Relaxed point defects in ScGa3N4 (Cm)

Each is one defect in a periodic cell, named by the atoms that it adds and removes. Nearby atoms may have rearranged, and its site needn't be the most stable one. Unless it was free, the lattice is the bulk crystal's, which may come from another functional.

One interstitial Ga atom (Ga28N36Sc9, charge +3), loosely relaxed in r2SCAN:
73
Lattice="0 -9.7899 0 9.2355 0 4.9782 -8.6454 -4.8949 4.9918" pbc="T T T"
Sc 0.005 -6.553 0.039
Sc 0.007 -3.219 0.038
N 0.114 -4.886 1.197
N 0.147 -8.269 1.27
N 0.145 -1.507 1.268
Ga 2.073 -8.001 2.046
Ga 2.077 -1.765 2.042
Ga 1.844 -4.882 2.069
Ga -1.501 -8.039 2.445
Ga -1.379 -4.883 2.436
Ga -1.503 -1.73 2.442
Ga 0.479 -9.784 2.475
N -1.157 -9.778 3.498
N 4.705 -8.135 3.498
N -1.234 -6.495 3.518
N 4.778 -4.885 3.542
N -1.233 -3.271 3.518
N 4.703 -1.636 3.496
N 1.402 -11.324 3.938
N 1.401 -8.218 3.943
N -4.532 -13.041 3.993
N -4.504 -9.775 3.974
N -4.533 -6.507 3.994
N 7.409 -6.536 4.033
N 1.432 -4.877 3.975
N 7.411 -3.222 4.032
Ga -5.464 -11.401 4.478
Ga -5.463 -8.15 4.475
Ga 6.394 -8.139 4.489
Ga 0.45 -6.505 4.492
Ga -5.5 -4.879 4.472
Ga 6.453 -4.879 4.532
Ga 0.451 -3.25 4.491
Ga 6.392 -1.621 4.486
Ga 0.522 -9.772 4.853
Sc -2.706 -13.043 4.992
Sc 3.269 -11.408 4.987
Sc -2.675 -9.781 4.977
Sc 3.27 -8.152 4.989
Sc -2.707 -6.516 4.992
Sc 3.275 -4.884 4.97
N -2.543 -11.395 6.187
N 3.33 -9.781 6.202
N -2.542 -8.166 6.186
N 3.368 -6.523 6.17
N -2.587 -4.885 6.18
N 3.367 -3.247 6.172
N -5.822 -14.672 6.497
N 0.155 -13.026 6.469
N 6.06 -11.409 6.461
N -5.734 -11.332 6.469
N -5.732 -8.224 6.466
N 6.061 -8.142 6.464
N 0.155 -6.524 6.47
N 6.103 -4.88 6.491
N 0.148 -9.776 6.668
Ga 5.084 -9.777 7.041
Ga -0.847 -4.879 7.009
Ga 5.085 -3.271 7.05
Ga -0.85 -11.44 7.113
Ga -0.849 -8.111 7.112
Ga 5.084 -6.49 7.05
Ga -3.978 -11.372 7.45
Ga -3.977 -8.191 7.448
Ga 1.915 -6.528 7.412
Ga -4.012 -4.885 7.447
Ga 1.914 -3.239 7.413
Ga 1.942 -9.779 7.539
N 2.055 -4.884 8.462
N 2.048 -11.434 8.552
N 2.048 -8.124 8.55
N -1.314 -14.669 8.929
Sc 0.527 -4.886 9.776

One interstitial Ga atom (Ga28N36Sc9, charge +1), loosely relaxed in r2SCAN:
73
Lattice="0 -9.7899 0 9.2355 0 4.9782 -8.6454 -4.8949 4.9918" pbc="T T T"
Sc 0.034 -9.737 0.058
Sc 0.031 -3.31 0.054
N 0.117 -1.631 1.183
N 0.09 -8.057 1.362
N 0.092 -4.994 1.361
Ga 1.851 -1.629 2.061
Ga 2.006 -8.21 2.179
Ga 2 -4.836 2.178
Ga -1.682 -8.367 2.285
Ga -1.678 -4.689 2.287
Ga -1.325 -1.632 2.469
Ga -0.053 -6.529 2.759
N -1.961 -6.529 2.971
N 4.788 -8.168 3.402
N 4.788 -4.886 3.404
N -1.219 -9.771 3.507
N -1.22 -3.283 3.507
N 4.774 -1.632 3.531
N 1.361 -1.629 3.946
N -4.514 -13.04 4.016
N -4.511 -9.8 4.017
N -4.586 -6.525 4.024
N 1.755 -8.328 4.109
N 1.755 -4.718 4.109
Ga 6.449 -8.185 4.365
Ga 6.448 -4.866 4.367
Ga -5.5 -11.42 4.534
Ga 0.511 -9.762 4.504
Ga -5.485 -8.172 4.515
Ga -5.485 -4.88 4.514
Ga 0.509 -3.287 4.505
Ga 6.467 -1.628 4.51
Ga 1.037 -6.524 4.761
Sc -2.687 -6.53 4.912
Sc 3.197 -1.637 4.913
Sc -2.669 -9.782 4.996
Sc -2.671 -3.276 4.995
Sc 3.57 -8.218 5.104
Sc 3.566 -4.844 5.103
N -2.539 -11.425 6.158
N 3.345 -9.896 6.226
N -2.518 -8.123 6.162
N 3.368 -6.531 6.241
N -2.518 -4.937 6.16
N 3.347 -3.167 6.227
N 5.89 -8.278 6.287
N 5.893 -4.774 6.289
N -5.806 -11.418 6.509
N 0.153 -9.787 6.471
N -5.781 -8.131 6.484
N 0.254 -6.529 6.544
N -5.78 -4.918 6.482
N 0.155 -3.267 6.473
N 6.158 -1.632 6.498
Ga -0.818 -11.423 7.017
Ga -0.788 -8.137 7.041
Ga -0.788 -4.919 7.039
Ga 5.043 -9.901 7.069
Ga 5.206 -6.525 7.105
Ga 5.043 -3.152 7.068
Ga -4.014 -11.421 7.389
Ga 1.892 -9.806 7.433
Ga -3.996 -8.123 7.403
Ga -3.996 -4.932 7.402
Ga 1.894 -3.257 7.435
Ga 1.974 -6.531 7.546
N 2.043 -11.426 8.534
N 2.046 -8.204 8.554
N 2.046 -4.86 8.555
N -1.235 -11.42 8.949
N -1.179 -8.145 8.973
N -1.176 -4.904 8.972
Sc 0.573 -11.42 9.917

One interstitial Ga atom (Ga28N36Sc9, charge +2, atomic moments summing to 0.8 μB), loosely relaxed in r2SCAN:
73
Lattice="0 -9.7899 0 9.2355 0 4.9782 -8.6454 -4.8949 4.9918" pbc="T T T"
Sc 0.014 -9.736 0.066
Sc 0.013 -3.318 0.065
N 0.117 -1.633 1.182
N 0.11 -8.049 1.342
N 0.112 -5.009 1.342
Ga 2.036 -8.22 2.115
Ga 2.034 -4.832 2.114
Ga 1.846 -1.631 2.06
Ga -1.642 -8.295 2.348
Ga -1.639 -4.764 2.348
Ga -1.345 -1.633 2.45
Ga 0.18 -6.531 2.727
N -1.635 -6.529 3.21
N 4.775 -8.167 3.414
N 4.777 -4.887 3.414
N -1.232 -9.779 3.492
N -1.231 -3.279 3.491
N 4.766 -1.632 3.533
N -4.512 -13.046 3.997
N -4.511 -9.793 3.998
N -4.583 -6.524 3.952
N 1.374 -1.63 3.952
N 1.645 -8.263 4.062
N 1.649 -4.784 4.061
Ga 6.44 -8.169 4.394
Ga 6.441 -4.88 4.396
Ga -5.487 -11.42 4.497
Ga 0.474 -9.776 4.496
Ga -5.481 -8.175 4.502
Ga -5.481 -4.875 4.503
Ga 0.474 -3.275 4.497
Ga 6.459 -1.629 4.509
Sc -2.71 -6.529 4.946
Ga 1.189 -6.523 4.944
Sc 3.21 -1.635 4.925
Sc -2.675 -9.783 4.988
Sc 3.514 -8.238 5.048
Sc 3.516 -4.82 5.048
Sc -2.675 -3.274 4.986
N 3.193 -6.53 6.149
N -2.534 -11.425 6.152
N 3.353 -9.869 6.21
N -2.53 -8.132 6.171
N -2.53 -4.925 6.17
N 3.356 -3.191 6.21
N 5.912 -8.198 6.339
N 5.915 -4.853 6.341
N -5.772 -11.421 6.477
N 0.153 -9.781 6.467
N -5.767 -8.12 6.475
N -5.766 -4.932 6.475
N 0.155 -3.271 6.469
N 6.14 -1.631 6.486
N 0.209 -6.526 6.585
Ga -0.817 -11.422 7.014
Ga 5.062 -6.526 7.04
Ga 5.063 -9.872 7.058
Ga -0.812 -8.152 7.057
Ga -0.812 -4.898 7.057
Ga 5.065 -3.18 7.059
Ga -3.995 -11.422 7.383
Ga 1.892 -9.799 7.424
Ga -3.991 -8.12 7.409
Ga -3.991 -4.935 7.409
Ga 1.895 -3.26 7.425
Ga 1.918 -6.53 7.616
N 2.052 -11.424 8.507
N 2.041 -8.209 8.565
N 2.041 -4.852 8.566
N -1.246 -11.42 8.942
N -1.2 -8.158 8.989
N -1.2 -4.891 8.989
Sc 0.573 -11.423 9.885
